Relaxed crystal structures

Mn3Si (Pm-3n), relaxed in r2SCAN:
{"group": "Pm-3n", "cell": {"a": 4.671}, "sites": [["Mn", "6c", 0.25, 0, 0.5], ["Si", "2a", 0, 0, 0]]}
